Relaxed point defects in PSbIn2 (I-42d)

Each is one defect in a periodic cell, named by the atoms that it adds and removes. Nearby atoms may have rearranged, and its site needn't be the most stable one. Unless it was free, the lattice is the bulk crystal's, which may come from another functional.

One interstitial P atom (In24P13Sb12, charge +2, atomic moments summing to 0.5 μB), relaxed in r2SCAN+rVV10:
49
Lattice="3.104 -9.3119 -6.1613 3.104 9.3119 -6.1613 9.3119 -3.104 6.1613" pbc="T T T"
P 6.412 -0.09 -12.154
Sb 9.263 -0.04 -9.253
P 6.172 -3.144 -9.178
P 6.041 3.309 -9.117
In 4.604 -4.459 -7.666
In 7.714 -1.808 -7.669
In 4.601 1.772 -7.661
P 9.314 -3.087 -6.157
Sb 12.393 -0.063 -6.235
Sb 6.231 0.043 -6.198
P 9.237 3.104 -6.203
Sb 6.193 -6.168 -6.121
Sb 6.119 6.26 -6.04
In 4.469 -1.538 -4.715
In 7.975 -4.624 -4.615
In 10.63 -1.53 -4.609
In 7.924 1.585 -4.584
In 14.186 -4.68 -4.53
In 4.393 4.597 -4.508
In 4.359 -7.437 -4.42
P 3.133 -0.002 -3.17
Sb 12.225 2.961 -3.186
P 9.309 -6.177 -3.09
Sb 12.417 -3.063 -3.094
Sb 6.219 -3.03 -3.127
P 9.294 0.023 -3.085
Sb 6.153 3.046 -2.982
P 9.385 6.102 -2.978
In 1.482 -1.484 -1.964
In 7.764 -7.497 -1.572
In 4.703 -4.753 -1.582
In 10.864 -4.831 -1.567
In 10.983 -11.101 -1.539
In 7.77 -1.324 -1.547
In 7.727 4.819 -1.49
In 4.541 1.241 -1.424
In 10.778 1.303 -1.444
P 12.382 -6.185 -0.022
Sb 9.3 -3.102 -0.023
P 6.228 -0.021 0.03
P 12.4 0.015 0.028
Sb 9.31 3.118 0.069
P 2.383 -0.531 0.476
In 10.992 -7.725 1.442
In 7.51 -4.652 1.463
In 11.061 -1.557 1.508
In 7.536 1.551 1.578
In 5.069 -1.606 1.662
Sb 9.337 -0.01 3.067

One interstitial P atom (In24P13Sb12, charge -2, atomic moments summing to 0.5 μB), loosely relaxed in r2SCAN+rVV10:
49
Lattice="3.104 -9.3119 -6.1613 3.104 9.3119 -6.1613 9.3119 -3.104 6.1613" pbc="T T T"
Sb 9.326 0.013 -9.209
P 6.347 -2.859 -9.09
In 4.878 1.39 -7.872
In 4.737 -4.309 -7.78
In 7.871 -1.685 -7.497
P 3.443 2.705 -6.291
Sb 6.25 -6.143 -6.228
P 3.147 -3.106 -6.163
P 9.256 3.097 -6.094
Sb 6.031 6.078 -6.089
P 9.37 -3.014 -5.982
Sb 6.36 0.013 -5.967
In 14.407 -4.676 -4.795
In 4.546 -7.722 -4.665
In 7.942 -4.619 -4.576
In 4.47 -1.544 -4.604
In 4.084 4.585 -4.59
In 10.727 -1.481 -4.467
In 7.977 1.679 -4.353
Sb 12.482 -3.317 -3.275
P 3.153 -6.251 -3.111
P 3.135 0.038 -3.101
Sb 6.129 3.325 -3.051
P 9.22 -6.187 -2.993
Sb 6.2 -3.072 -2.999
P 9.46 0.096 -2.933
In 11.026 -10.883 -1.711
In 4.718 1.385 -1.582
In 4.607 -4.861 -1.484
In 10.895 -4.877 -1.544
In 1.647 -1.328 -1.545
In 7.802 -1.262 -1.491
In 11.366 1.197 -1.515
In 7.722 -7.55 -1.44
In 7.764 5.092 -1.431
Sb 8.588 2.627 -0.669
P 0.084 0.111 -0.116
Sb 9.353 -9.341 -0.013
Sb 9.31 -3.117 0.002
P 6.037 -0.136 0.007
P 10.741 2.312 0.691
In 11.12 -7.787 1.506
In 4.725 -1.681 1.545
In 11.128 -1.548 1.457
In 7.245 1.575 1.498
In 7.52 -4.65 1.559
Sb 9.404 0.233 2.836
Sb 9.406 -6.162 3.014
P 6.248 -3.036 3.103

One interstitial Sb atom (In24P12Sb13, charge +1), loosely relaxed in r2SCAN+rVV10:
49
Lattice="3.104 -9.3119 -6.1613 3.104 9.3119 -6.1613 9.3119 -3.104 6.1613" pbc="T T T"
P 6.235 -3.122 -9.313
In 4.928 1.729 -7.921
In 4.677 -4.451 -7.798
In 7.781 -1.781 -7.748
P 3.543 3.193 -6.398
Sb 6.247 -6.21 -6.295
P 9.316 -3.099 -6.19
Sb 6.241 -0.041 -6.206
P 9.243 3.07 -6.178
Sb 12.309 0.016 -6.121
In 4.538 -7.758 -4.752
In 7.847 -4.537 -4.701
In 4.416 -1.577 -4.729
In 2.596 1.621 -4.684
In 4.615 4.75 -4.66
In 14.171 -4.66 -4.623
In 10.58 -1.543 -4.597
In 7.97 1.502 -4.623
In 10.4 -7.468 -4.515
P 3.239 -6.166 -3.266
Sb 6.089 -3.087 -3.154
Sb 6.21 -9.292 -3.116
Sb 12.449 -3.04 -3.125
Sb 12.381 3.03 -3.096
Sb 6.217 3.057 -3.106
P 9.218 6.152 -3.085
P 9.126 -5.922 -2.99
P 3.204 -0.101 -3.036
P 9.292 -0.018 -3.034
Sb 11.835 -9.067 -2.655
In 7.72 -7.515 -1.555
In 4.637 -4.87 -1.558
In 1.465 -1.362 -1.604
In 7.638 -1.375 -1.641
In 10.923 -4.747 -1.537
In 10.887 1.246 -1.455
In 4.73 1.288 -1.522
In 7.72 4.795 -1.523
In 10.634 -11.253 -1.375
P 12.4 -6.216 -0.089
Sb 3.174 -3.003 -0.074
Sb 9.106 -3.181 0.013
Sb 9.311 3.087 0.038
P 12.408 6.187 -0.017
P 6.265 0.046 0.057
Sb 9.465 -0.531 0.951
In 11.066 -7.753 1.474
In 4.889 -1.499 1.542
In 7.438 -4.763 1.604

One interstitial Sb atom (In24P12Sb13, charge +3), loosely relaxed in r2SCAN+rVV10:
49
Lattice="3.104 -9.3119 -6.1613 3.104 9.3119 -6.1613 9.3119 -3.104 6.1613" pbc="T T T"
P 6.125 -3.13 -9.192
Sb 9.197 0.008 -9.216
P 5.975 3.296 -9.115
In 4.508 -4.435 -7.714
In 4.555 1.747 -7.653
In 7.647 -1.816 -7.648
Sb 6.159 -6.168 -6.18
P 9.274 -3.096 -6.17
Sb 12.316 -0.072 -6.218
Sb 6.153 0.016 -6.155
P 9.246 3.074 -6.247
P 3.207 -9.313 -6.115
Sb 6.127 6.232 -6.149
In 7.981 1.515 -4.665
In 14.175 -4.65 -4.576
In 7.959 -4.638 -4.617
In 4.394 -1.552 -4.618
In 10.567 -1.552 -4.586
In 4.303 4.688 -4.619
In 4.255 -7.461 -4.404
Sb 12.108 2.853 -3.256
Sb 6.325 3.285 -3.26
P 9.291 -6.174 -3.099
Sb 6.162 -3.107 -3.127
Sb 12.391 -3.071 -3.116
P 9.199 -0.03 -3.052
P 3.071 -0.006 -2.999
P 9.401 6.091 -2.981
In 1.241 -1.613 -1.889
In 4.836 1.558 -1.752
In 7.765 -7.515 -1.597
In 4.646 -4.813 -1.564
In 10.839 -4.825 -1.575
In 10.917 -11.058 -1.519
In 7.646 -1.373 -1.523
In 10.704 1.235 -1.433
In 7.767 4.853 -1.445
P 12.339 -6.172 -0.001
Sb 9.281 -3.09 -0.013
Sb 2.88 -0.017 0.043
P 6.055 -0.013 0.012
P 12.341 -0.032 0.05
Sb 9.285 3.09 0.073
In 10.953 -7.754 1.41
In 7.476 -4.664 1.418
In 7.45 1.545 1.54
In 11.01 -1.57 1.597
In 4.956 -1.698 1.73
Sb 9.235 0.009 3.05

One interstitial Sb atom (In24P12Sb13, charge -1), loosely relaxed in r2SCAN+rVV10:
49
Lattice="3.104 -9.3119 -6.1613 3.104 9.3119 -6.1613 9.3119 -3.104 6.1613" pbc="T T T"
Sb 9.576 -0.102 -9.053
P 6.254 -3.238 -9.048
In 7.835 -1.787 -7.656
In 4.704 1.799 -7.702
In 4.683 -4.573 -7.54
Sb 6.279 0.018 -6.2
P 9.256 3.114 -6.202
P 3.17 3.195 -6.203
P 3.135 -3.148 -6.104
Sb 6.312 -6.273 -6.05
P 9.336 -3.084 -6.045
Sb 14.856 -2.504 -5.295
In 4.573 -1.578 -4.673
In 10.776 -1.516 -4.593
In 7.994 1.562 -4.602
In 4.464 4.736 -4.623
In 8.006 -4.638 -4.518
In 4.787 -7.796 -4.284
In 13.962 -4.769 -4.034
P 9.003 6.175 -3.348
P 3.278 0.092 -3.239
P 9.398 0.056 -3.08
Sb 6.265 3.193 -3.101
P 3.241 -6.181 -2.973
P 9.337 -6.215 -3.024
Sb 6.241 -3.079 -3.001
Sb 12.161 -3.084 -2.707
In 1.615 -1.367 -2.058
In 4.738 1.415 -1.585
In 10.943 1.476 -1.565
In 7.865 -1.311 -1.543
In 7.749 4.96 -1.485
In 7.872 -7.517 -1.364
In 4.59 -4.723 -1.408
In 10.688 -4.929 -1.265
P 11.803 5.369 -1.17
Sb 9.466 -9.495 -0.186
Sb 2.915 -2.918 -0.123
P 6.291 0.076 -0.059
Sb 9.429 3.272 0.015
Sb 9.218 -3.069 0.199
In 4.777 -1.459 1.3
In 11.207 -8.042 1.422
In 11.169 -1.472 1.466
In 7.613 1.697 1.464
In 7.435 -4.744 1.611
Sb 9.384 -6.414 2.749
Sb 9.398 0.107 2.966
In 7.734 -1.856 3.986

One interstitial Sb atom (In24P12Sb13, charge -3), loosely relaxed in r2SCAN+rVV10:
49
Lattice="3.104 -9.3119 -6.1613 3.104 9.3119 -6.1613 9.3119 -3.104 6.1613" pbc="T T T"
P 6.292 -3.21 -9.279
Sb 9.321 -0.045 -9.174
In 4.665 -4.74 -7.929
In 4.839 1.693 -7.808
In 7.773 -1.862 -7.662
P 3.301 -3.153 -6.278
P 3.211 2.918 -6.324
Sb 6.377 -6.177 -6.218
P 9.302 3.088 -6.164
P 9.33 -3.134 -6.091
Sb 6.258 -0.073 -6.147
Sb 12.452 -0.092 -6.138
Sb 6.189 6.098 -6.148
In 4.659 -7.742 -4.712
In 4.451 4.486 -4.718
In 4.392 -1.565 -4.616
In 10.705 -1.607 -4.55
In 8.018 1.504 -4.617
In 14.401 -4.56 -4.539
In 7.899 -4.53 -4.451
In 2.01 2.349 -3.899
P 3.252 -6.243 -3.185
P 2.917 -0.06 -3.215
Sb 6.167 2.923 -3.079
P 9.275 -6.133 -2.977
Sb 12.453 -3.211 -3.032
Sb 6.192 -2.941 -2.978
P 9.366 -0.024 -3.049
P 9.211 5.984 -2.977
Sb 11.349 -8.548 -2.677
In 11.281 1.219 -1.857
In 4.698 -4.863 -1.577
In 1.575 -1.452 -1.553
In 4.512 1.053 -1.625
In 7.799 -7.568 -1.473
In 10.796 -4.844 -1.325
In 7.843 -1.281 -1.307
In 7.675 4.54 -1.296
Sb 10.005 3.216 -0.278
P 0.117 0.053 -0.058
P 5.937 -0.17 0.043
Sb 9.496 -2.899 0.3
In 6.676 2.32 0.659
Sb 9.173 0.77 0.802
In 11.263 -7.803 1.378
In 7.556 -4.576 1.441
In 4.796 -1.723 1.667
Sb 9.474 -6.198 2.803
In 7.793 -1.851 4.47

One interstitial Sb atom (In24P12Sb13, charge +2, atomic moments summing to 0.5 μB), loosely relaxed in r2SCAN+rVV10:
49
Lattice="3.104 -9.3119 -6.1613 3.104 9.3119 -6.1613 9.3119 -3.104 6.1613" pbc="T T T"
P 6.212 0.005 -12.306
P 6.092 -3.136 -9.228
Sb 9.14 0.045 -9.08
P 5.977 3.331 -9.123
In 4.556 -4.477 -7.684
In 4.542 1.78 -7.675
In 7.606 -1.87 -7.646
P 9.257 -3.113 -6.172
Sb 6.15 0.026 -6.2
Sb 12.326 -0.02 -6.222
P 9.23 3.098 -6.239
Sb 6.14 -6.208 -6.126
Sb 6.078 6.161 -6.136
In 4.397 -1.53 -4.665
In 7.93 1.544 -4.666
In 7.927 -4.652 -4.621
In 14.145 -4.637 -4.614
In 10.598 -1.551 -4.641
In 4.301 4.615 -4.567
In 4.183 -7.502 -4.425
Sb 12.16 2.971 -3.235
P 9.313 -6.173 -3.122
Sb 12.379 -3.074 -3.117
Sb 6.187 -3.041 -3.135
P 3.07 -0.013 -3.091
P 9.266 0.006 -3.131
Sb 6.189 3.122 -3.139
P 9.325 6.114 -3.01
In 1.317 -1.493 -1.867
In 7.79 -7.463 -1.575
In 4.677 -4.778 -1.595
In 10.846 -4.833 -1.572
In 7.778 -1.344 -1.581
In 4.685 1.374 -1.57
In 10.839 -11.072 -1.517
In 10.742 1.294 -1.497
In 7.682 4.834 -1.513
P 12.363 -6.182 -0.025
Sb 9.279 -3.108 -0.029
P 6.299 0.021 -0.021
P 12.316 -0.013 0.019
Sb 9.289 3.135 0.007
Sb 2.843 -0.275 0.403
In 10.953 -7.706 1.429
In 7.453 -4.637 1.426
In 5.118 -1.617 1.604
In 11.006 -1.577 1.553
In 7.577 1.575 1.555
Sb 9.266 -0.031 3.088

One interstitial Sb atom (In24P12Sb13, charge -2, atomic moments summing to 0.5 μB), loosely relaxed in r2SCAN+rVV10:
49
Lattice="3.104 -9.3119 -6.1613 3.104 9.3119 -6.1613 9.3119 -3.104 6.1613" pbc="T T T"
P 6.25 -3.199 -9.298
Sb 9.366 -0.026 -9.188
In 4.657 -4.815 -8.009
In 4.806 1.695 -7.812
In 7.762 -1.838 -7.709
Sb 6.31 -6.252 -6.259
P 3.292 -3.227 -6.268
P 3.342 3.065 -6.296
Sb 6.264 -0.045 -6.156
P 9.316 -3.142 -6.142
P 9.311 3.096 -6.12
P 3.164 9.254 -6.146
Sb 12.398 -0.087 -6.049
In 9.743 -6.821 -5.481
In 4.597 -7.789 -4.681
In 4.357 -1.546 -4.701
In 4.578 4.666 -4.721
In 14.203 -4.69 -4.585
In 7.99 1.537 -4.571
In 7.846 -4.555 -4.534
In 10.646 -1.63 -4.537
In 2.167 2.245 -4.028
P 3.234 -6.25 -3.155
P 2.993 -0.053 -3.178
Sb 6.094 -3.009 -3.079
P 9.341 6.148 -3.078
P 9.232 -6.087 -2.963
Sb 12.413 -3.21 -3.01
P 9.353 -0.027 -3.04
Sb 6.162 3.013 -3.043
Sb 11.32 -8.607 -2.598
In 11.135 1.272 -1.695
In 4.602 1.074 -1.589
In 7.764 4.812 -1.551
In 10.902 -11.147 -1.517
In 4.686 -4.891 -1.535
In 7.878 -1.516 -1.524
In 1.577 -1.418 -1.541
In 7.803 -7.555 -1.442
In 10.842 -4.923 -1.338
P 6.307 -0.055 -0.058
Sb 9.531 3.036 -0.147
Sb 3.243 -3.048 0.019
Sb 9.556 -2.945 0.234
Sb 9.105 0.256 0.964
In 7.626 -4.584 1.44
In 11.215 -7.793 1.45
In 5.002 -1.482 1.601
Sb 9.422 -6.202 2.92

One interstitial In atom (In25P12Sb12, charge +1), relaxed in r2SCAN+rVV10:
49
Lattice="3.104 -9.3119 -6.1613 3.104 9.3119 -6.1613 9.3119 -3.104 6.1613" pbc="T T T"
P 6.228 -3.097 -9.269
P 6.179 3.091 -9.235
In 4.728 -4.428 -7.711
In 7.755 -1.749 -7.721
In 4.623 1.751 -7.698
P 3.118 -9.316 -6.151
Sb 6.203 -6.25 -6.175
P 9.296 -3.084 -6.177
Sb 6.203 0.003 -6.181
P 9.278 3.096 -6.139
Sb 6.218 6.183 -6.099
In 7.949 -4.65 -4.689
In 4.443 -1.569 -4.679
In 4.439 -7.761 -4.594
In 14.182 -4.642 -4.61
In 10.645 -1.542 -4.637
In 7.958 1.531 -4.61
In 4.432 4.612 -4.61
In 10.546 -7.607 -4.464
Sb 6.085 -3.239 -3.187
Sb 6.218 -9.301 -3.082
Sb 12.404 -3.1 -3.1
P 9.338 0.011 -3.078
Sb 6.202 3.083 -3.074
P 9.304 6.212 -3.074
P 9.202 -6.091 -2.991
P 3.228 -0.105 -2.976
In 7.633 -1.491 -1.745
In 11.049 1.533 -1.737
In 7.717 4.893 -1.567
In 10.834 -11.115 -1.493
In 7.716 -7.547 -1.503
In 4.595 -4.905 -1.497
In 10.895 -4.85 -1.533
In 1.593 -1.361 -1.46
In 4.725 1.333 -1.478
P 12.441 -6.229 -0.057
Sb 9.305 -9.305 -0.009
Sb 9.307 -3.116 -0.018
P 6.283 -0.016 0.019
P 12.378 -0.014 -0.001
Sb 9.319 3.165 -0.03
In 9.338 0.029 0.108
In 11.134 -7.795 1.476
In 7.501 -4.623 1.512
In 4.887 -1.527 1.548
In 11.181 -1.697 1.716
Sb 9.462 -6.063 2.916
Sb 9.298 0.003 3.182

Sb in place of one In atom (In23P12Sb13, charge +1, atomic moments summing to 0.5 μB), relaxed in r2SCAN+rVV10:
48
Lattice="3.104 -9.3119 -6.1613 3.104 9.3119 -6.1613 9.3119 -3.104 6.1613" pbc="T T T"
P 6.196 -3.12 -9.24
Sb 9.398 -0.043 -9.195
In 4.612 -4.448 -7.717
In 7.718 -1.77 -7.692
In 4.642 1.76 -7.697
Sb 6.254 -6.199 -6.201
P 9.299 -3.101 -6.176
Sb 6.21 0.018 -6.163
Sb 12.409 -0.01 -6.168
P 9.309 3.108 -6.152
Sb 6.186 6.215 -6.134
Sb 4.422 -7.773 -4.594
In 14.16 -4.676 -4.611
In 7.98 -4.629 -4.589
In 4.451 -1.554 -4.638
In 10.637 -1.551 -4.625
In 7.968 1.559 -4.612
In 4.431 4.638 -4.609
P 9.326 -6.199 -3.089
Sb 6.201 -3.089 -3.079
Sb 12.416 -3.093 -3.097
P 3.106 -0.006 -3.108
P 9.312 0.004 -3.09
Sb 6.195 3.101 -3.071
Sb 12.393 3.093 -3.08
P 9.303 6.199 -3.082
P 3.061 -6.107 -3.035
In 10.85 -11.058 -1.57
In 1.584 -1.376 -1.59
In 7.782 -1.347 -1.551
In 4.678 1.282 -1.562
In 7.79 -7.498 -1.517
In 4.674 -4.82 -1.492
In 10.869 -4.85 -1.545
In 10.852 1.332 -1.534
In 7.75 4.867 -1.542
P 12.398 6.143 -0.067
P 12.412 -6.201 -0.011
Sb 9.31 -3.112 -0.002
P 6.233 -0.01 -0.011
P 12.412 0 -0.006
Sb 9.305 3.106 -0.013
In 11.041 -7.725 1.509
In 4.905 -1.576 1.501
In 11.076 -1.559 1.521
In 7.551 1.557 1.536
In 7.551 -4.653 1.551
Sb 9.314 -0.01 3.056

In in place of one P atom (In25P11Sb12, charge -2), loosely relaxed in r2SCAN+rVV10:
48
Lattice="3.104 -9.3119 -6.1613 3.104 9.3119 -6.1613 9.3119 -3.104 6.1613" pbc="T T T"
P 6.214 -3.241 -9.13
P 6.196 3.212 -9.133
In 7.818 -1.791 -7.749
In 4.621 1.778 -7.715
In 4.662 -4.586 -7.62
Sb 6.269 0.011 -6.251
P 3.125 -3.133 -6.158
P 9.371 -3.066 -6.158
Sb 6.141 6.185 -6.23
P 9.309 3.104 -6.126
Sb 6.256 -6.258 -6.04
In 4.552 -1.569 -4.714
In 8.042 -4.636 -4.646
In 10.723 -1.517 -4.611
In 7.959 1.535 -4.61
In 4.438 4.633 -4.623
In 4.368 -7.693 -4.488
In 14.245 -4.784 -4.539
P 3.226 -0.001 -3.228
Sb 6.226 -9.255 -3.054
P 9.323 -6.201 -3.066
Sb 6.236 -3.129 -3.094
Sb 12.423 -3.148 -3.074
P 9.324 -0.001 -3.072
Sb 6.215 3.105 -3.072
In 1.66 -1.291 -1.685
In 10.694 -11.098 -1.636
In 4.628 1.351 -1.555
In 7.785 4.889 -1.559
In 7.757 -7.51 -1.506
In 10.872 -4.863 -1.507
In 4.686 -4.831 -1.458
In 7.764 -1.355 -1.548
In 10.84 1.398 -1.524
Sb 9.31 -9.255 -0.033
Sb 9.286 -3.119 0.024
P 6.173 -0.024 -0.041
P 12.376 -0.001 -0.004
Sb 9.261 3.112 0.035
In 4.716 -1.52 1.443
In 7.502 1.541 1.503
In 11.058 -7.761 1.551
In 7.515 -4.65 1.582
In 11.044 -1.542 1.555
P 6.061 -3.064 2.943
Sb 9.313 -6.198 3.062
Sb 9.252 0.006 3.063
In 9.302 -3.098 6.108

In in place of one P atom (In25P11Sb12, charge -1, atomic moments summing to 0.6 μB), relaxed in r2SCAN+rVV10:
48
Lattice="3.104 -9.3119 -6.1613 3.104 9.3119 -6.1613 9.3119 -3.104 6.1613" pbc="T T T"
P 6.201 -3.22 -9.137
P 6.217 3.2 -9.131
In 7.8 -1.797 -7.729
In 4.642 1.768 -7.714
In 4.677 -4.559 -7.604
Sb 6.258 0.005 -6.225
Sb 6.088 6.263 -6.221
P 3.125 -3.131 -6.143
P 9.362 -3.076 -6.149
In 15.505 -3.099 -6.135
P 9.292 3.098 -6.149
Sb 6.283 -6.236 -6.048
In 4.535 -1.565 -4.692
In 8.043 -4.631 -4.615
In 10.716 -1.539 -4.603
In 7.957 1.542 -4.61
In 4.427 4.651 -4.621
In 4.445 -7.674 -4.477
In 14.166 -4.785 -4.511
P 3.201 0.025 -3.215
Sb 12.378 3.065 -3.151
Sb 6.232 -3.112 -3.081
P 9.329 0.004 -3.086
Sb 6.21 3.118 -3.083
Sb 6.244 -9.282 -3.022
P 9.316 -6.214 -3.042
Sb 12.395 -3.148 -3.033
In 1.57 -1.298 -1.797
In 7.777 -1.346 -1.556
In 4.638 1.359 -1.553
In 7.779 -7.546 -1.485
In 10.86 -4.878 -1.483
In 4.663 -4.792 -1.459
In 10.83 1.381 -1.514
In 7.774 4.88 -1.543
Sb 9.376 -9.337 -0.021
Sb 9.284 -3.113 0.023
P 6.18 -0.024 -0.044
P 12.403 0.01 -0.023
Sb 9.245 3.094 0.037
In 11.095 -7.786 1.55
In 7.504 -4.659 1.54
In 4.739 -1.511 1.453
In 11.064 -1.53 1.512
In 7.473 1.547 1.508
P 6.071 -3.095 2.949
Sb 9.304 0.046 3.025
In 7.675 -1.772 4.395

In in place of one Sb atom (In25P12Sb11, charge -2), relaxed in r2SCAN+rVV10:
48
Lattice="3.104 -9.3119 -6.1613 3.104 9.3119 -6.1613 9.3119 -3.104 6.1613" pbc="T T T"
P 6.226 -3.141 -9.271
Sb 9.291 -0.048 -9.213
In 4.657 -4.434 -7.708
In 7.654 -1.768 -7.605
In 4.765 1.749 -7.624
Sb 6.203 -6.221 -6.163
P 9.321 -3.139 -6.183
In 6.208 -0.002 -6.162
P 3.108 3.097 -6.17
Sb 6.212 6.191 -6.151
P 15.489 -3.104 -6.126
Sb 12.379 -0.001 -6.148
In 4.458 -1.457 -4.696
In 7.971 1.447 -4.709
In 4.447 -7.763 -4.583
In 14.151 -4.661 -4.571
In 7.959 -4.642 -4.62
In 10.62 -1.589 -4.608
In 4.452 4.607 -4.611
P 3.089 -6.165 -3.11
P 9.311 -6.21 -3.094
Sb 6.169 -3.094 -3.103
Sb 12.432 -3.049 -3.059
P 9.343 0.009 -3.059
Sb 6.271 3.077 -3.117
Sb 12.418 3.101 -3.064
P 3.068 -0.02 -3.043
In 7.742 -7.549 -1.559
In 10.883 -4.854 -1.567
In 7.771 -1.359 -1.574
In 4.665 1.359 -1.572
In 7.753 4.852 -1.551
In 10.842 -11.067 -1.515
In 4.677 -4.879 -1.543
In 1.53 -1.337 -1.495
In 10.871 1.326 -1.51
P 6.235 -6.198 0.014
P 12.401 -6.207 -0.014
Sb 9.331 -3.098 -0.004
P 6.221 -0.003 -0.027
Sb 9.322 3.113 -0.001
In 11.069 -7.743 1.509
In 7.569 -4.647 1.544
In 11.099 -1.552 1.548
In 4.862 -1.525 1.533
In 7.554 1.551 1.528
P 6.207 -3.097 3.075
Sb 9.306 -0.01 3.084

In in place of one Sb atom (In25P12Sb11, charge -1, atomic moments summing to 0.5 μB), relaxed in r2SCAN+rVV10:
48
Lattice="3.104 -9.3119 -6.1613 3.104 9.3119 -6.1613 9.3119 -3.104 6.1613" pbc="T T T"
P 6.252 -3.14 -9.234
Sb 9.286 -0.047 -9.191
P 6.209 3.107 -9.218
In 4.665 -4.461 -7.714
In 7.716 -1.814 -7.563
In 4.688 1.798 -7.575
Sb 6.203 -6.235 -6.157
In 6.221 -0.034 -6.157
P 9.369 -3.173 -6.148
P 15.501 -3.105 -6.13
Sb 12.372 -0.016 -6.141
In 4.353 -1.486 -4.754
In 7.997 1.545 -4.78
In 4.45 -7.778 -4.577
In 7.956 -4.658 -4.622
In 14.198 -4.676 -4.569
In 10.647 -1.599 -4.579
In 4.47 4.623 -4.602
Sb 6.178 -3.029 -3.174
P 9.302 -6.217 -3.094
P 3.062 -0.015 -3.072
P 9.315 0.027 -3.11
Sb 6.26 3.057 -3.112
Sb 12.474 -3.089 -3.021
In 7.749 -7.551 -1.554
In 10.867 -4.88 -1.562
In 4.684 -4.809 -1.58
In 7.758 -1.325 -1.587
In 4.655 1.334 -1.567
In 7.78 4.825 -1.557
In 10.842 -11.073 -1.506
In 1.531 -1.338 -1.504
In 10.846 1.348 -1.546
P 12.368 -6.273 -0.023
P 6.265 -6.126 -0.033
Sb 3.112 -3.101 0.01
Sb 9.333 -3.078 -0.04
P 6.207 -0.008 -0.015
P 12.382 0.038 0.015
Sb 9.332 3.106 0.024
In 11.051 -7.795 1.548
In 7.592 -4.612 1.537
In 11.066 -1.538 1.55
In 7.544 1.547 1.529
In 4.86 -1.531 1.555
Sb 9.318 -6.203 3.084
P 6.215 -3.101 3.08
Sb 9.286 -0.009 3.09

Sb in place of one In atom (In63P32Sb33, charge +2), relaxed in r2SCAN+rVV10:
128
Lattice="0 -12.4159 -12.3226 -12.4159 0 -12.3226 12.4159 0 -12.3226" pbc="T T T"
In -1.578 -10.713 -32.331
Sb -0.003 -12.412 -30.775
P -3.105 -9.317 -30.807
P 3.097 -9.303 -30.779
In -4.453 -10.883 -29.267
In -1.762 -7.766 -29.263
In 1.761 -10.861 -29.236
Sb -0.007 -9.309 -27.719
Sb 6.194 -9.316 -27.729
P 3.095 -6.2 -27.715
In -7.709 -11.167 -26.233
In -1.549 -11.083 -26.185
In 4.652 -11.073 -26.179
In -4.654 -7.552 -26.188
In 1.548 -7.55 -26.18
In -1.547 -4.878 -26.182
Sb -3.103 -9.314 -24.657
Sb 9.273 -9.315 -24.657
P -12.403 -12.408 -24.626
Sb 3.099 -9.312 -24.647
P -0.004 -6.213 -24.639
P 6.201 -6.209 -24.638
Sb 3.092 -3.125 -24.64
Sb -11.028 -10.861 -23.107
In -4.844 -10.861 -23.107
In 1.336 -10.86 -23.107
In 7.518 -10.863 -23.106
In -1.344 -7.771 -23.106
In 4.858 -7.767 -23.108
In -7.53 -7.731 -23.07
In 1.334 -4.675 -23.095
In -4.867 -4.647 -23.113
In -1.375 -1.574 -23.055
P -6.193 -9.307 -21.574
P -0.004 -9.314 -21.565
P 6.198 -9.311 -21.563
Sb -3.107 -6.206 -21.586
Sb 3.102 -6.215 -21.564
Sb 9.313 -6.219 -21.553
P -0.009 -3.121 -21.559
P 6.201 -3.107 -21.547
Sb 3.141 -0.016 -21.505
In 4.644 -10.66 -20.034
In -7.73 -10.57 -19.987
In -1.558 -10.647 -20.027
In -4.644 -7.953 -20.027
In 1.547 -7.976 -20.029
In 7.752 -7.981 -20.023
In -10.816 -7.946 -20.012
In -1.577 -4.461 -20.018
In 4.643 -4.462 -20.019
In -7.761 -4.449 -20.028
In -4.669 -1.78 -20.018
In 1.485 -1.796 -19.979
P -3.115 -9.315 -18.489
P 3.101 -9.315 -18.493
Sb -6.214 -6.21 -18.494
Sb -0.005 -6.213 -18.494
Sb 6.208 -6.214 -18.48
Sb 12.4 -6.213 -18.496
P -3.113 -3.108 -18.481
P 3.103 -3.104 -18.482
P 9.31 -3.104 -18.478
Sb 6.185 -0.01 -18.499
In 1.767 -10.879 -16.975
In 4.43 -7.761 -16.955
In -1.786 -7.745 -16.962
In -7.959 -1.573 -16.97
In -4.458 -10.858 -16.947
In -7.966 -7.734 -16.929
In -10.653 -4.661 -16.945
In -4.456 -4.664 -16.948
In 1.747 -4.665 -16.944
In 7.97 -4.661 -16.943
In -1.781 -1.563 -16.934
In 4.431 -1.545 -16.935
Sb -0.006 -9.318 -15.453
P -3.105 -12.413 -15.399
Sb 6.186 -9.304 -15.399
P -3.114 -6.209 -15.406
P 3.1 -6.22 -15.397
P 9.313 -6.209 -15.405
Sb -6.211 -3.108 -15.409
Sb -0.004 -3.104 -15.408
Sb 6.207 -3.103 -15.412
Sb 12.399 -3.096 -15.402
P -3.109 -0.003 -15.398
P 3.1 -0.001 -15.392
In -1.569 -11.018 -13.887
In -4.683 -7.537 -13.879
In 1.469 -7.522 -13.91
In -7.75 -4.868 -13.867
In -1.568 -4.856 -13.878
In 4.651 -4.857 -13.87
In -10.82 -1.368 -13.886
In -4.649 -1.364 -13.87
In 1.536 -1.339 -13.861
In 7.746 -1.334 -13.866
Sb 3.141 -9.308 -12.406
P -0.014 -6.192 -12.326
P 6.2 -6.21 -12.335
Sb -3.105 -3.109 -12.316
Sb 3.099 -3.101 -12.337
Sb 9.318 -3.093 -12.344
P -6.186 -0.014 -12.313
P -0.005 0 -12.318
P 6.198 -0.005 -12.321
In -1.385 -7.748 -10.843
In -4.87 -4.656 -10.786
In 1.331 -4.63 -10.797
In -7.527 -1.598 -10.829
In -1.344 -1.552 -10.784
In 4.857 -1.559 -10.783
P 0.005 -9.318 -9.268
Sb 3.09 -6.194 -9.265
Sb 3.098 -0.003 -9.253
P -0.005 -3.101 -9.243
P 6.202 -3.109 -9.248
Sb -3.104 -0.001 -9.239
Sb 9.278 -0.003 -9.247
In -1.558 -4.434 -7.707
In -4.646 -1.76 -7.702
In 1.557 -1.763 -7.711
P 3.096 -3.116 -6.171
Sb -0.004 -0.004 -6.177
Sb 6.202 0.001 -6.174
In -1.764 -1.537 -4.629
P 3.107 -0.017 -3.112
